Relaxed surfaces of NiAs (P63/mmc)

Miller indices refer to the conventional cell with roughly a = 3.6 Å, c = 5.0 Å. A slab's termination, or an adsorbate's site, needn't be the most stable one. Unless it was free, the lattice is the bulk crystal's, which may come from another functional.

A (10-10) slab (12 As and 12 Ni atoms), relaxed in RPBE:
24
Lattice="5.0883 0 0 0 7.3511 0 0 0 22.4684" pbc="T T F"
As 4.122 0.007 7.143
As 3.503 3.682 7.143
Ni 2.59 1.55 8.224
Ni 5.036 2.139 8.224
Ni 5.036 5.225 8.224
Ni 2.59 5.815 8.224
As 0.972 0.007 9.006
As 1.566 3.682 9.006
As 3.813 1.845 10.28
As 3.813 5.52 10.28
Ni 2.474 0.007 11.077
Ni 0.063 3.682 11.077
Ni 5.018 0.007 11.375
Ni 2.607 3.682 11.375
As 1.269 1.845 12.172
As 1.269 5.52 12.172
As 3.516 0.007 13.446
As 4.11 3.682 13.446
Ni 0.045 1.55 14.228
Ni 2.492 2.139 14.228
Ni 2.492 5.225 14.228
Ni 0.045 5.815 14.228
As 1.578 0.007 15.308
As 0.959 3.682 15.308

A (10-10) slab with H added as an adsorbate (12 As, 1 H and 12 Ni atoms), relaxed in RPBE with the first 14 atoms held:
25
Lattice="5.0883 0 0 0 7.3511 0 0 0 22.4684" pbc="T T F"
As 4.122 0.007 5.893
As 3.503 3.682 5.893
Ni 2.59 1.55 6.974
Ni 5.036 2.139 6.974
Ni 5.036 5.225 6.974
Ni 2.59 5.815 6.974
As 0.972 0.007 7.756
As 1.566 3.682 7.756
As 3.813 1.845 9.03
As 3.813 5.52 9.03
Ni 2.474 0.007 9.827
Ni 0.063 3.682 9.827
Ni 5.018 0.007 10.125
Ni 2.607 3.682 10.125
As 1.269 1.845 10.916
As 1.269 5.52 10.978
As 3.536 0.02 12.153
As 4.09 3.669 12.153
Ni 0.036 1.587 12.954
Ni 2.501 2.102 12.954
Ni 2.532 5.3 13.104
Ni 0.005 5.741 13.104
As 1.511 0.066 14.085
As 1.026 3.623 14.085
H 3.813 5.52 14.124

A (10-10) slab with H added as an adsorbate (12 As, 1 H and 12 Ni atoms), relaxed in RPBE with the first 14 atoms held:
25
Lattice="5.0883 0 0 0 7.3511 0 0 0 22.4684" pbc="T T F"
As 4.122 0.007 5.893
As 3.503 3.682 5.893
Ni 2.59 1.55 6.974
Ni 5.036 2.139 6.974
Ni 5.036 5.225 6.974
Ni 2.59 5.815 6.974
As 0.972 0.007 7.756
As 1.566 3.682 7.756
As 3.813 1.845 9.03
As 3.813 5.52 9.03
Ni 2.474 0.007 9.827
Ni 0.063 3.682 9.827
Ni 5.018 0.007 10.125
Ni 2.607 3.682 10.125
As 1.262 1.852 10.971
As 1.262 5.513 10.971
As 3.753 0.006 12.23
As 3.698 3.682 12.277
Ni 5.058 1.905 13.017
Ni 5.058 5.459 13.017
Ni 2.447 1.842 13.125
Ni 2.447 5.522 13.125
As 1.102 0.006 14.069
As 1.248 3.682 14.137
H 0.709 0.006 15.56
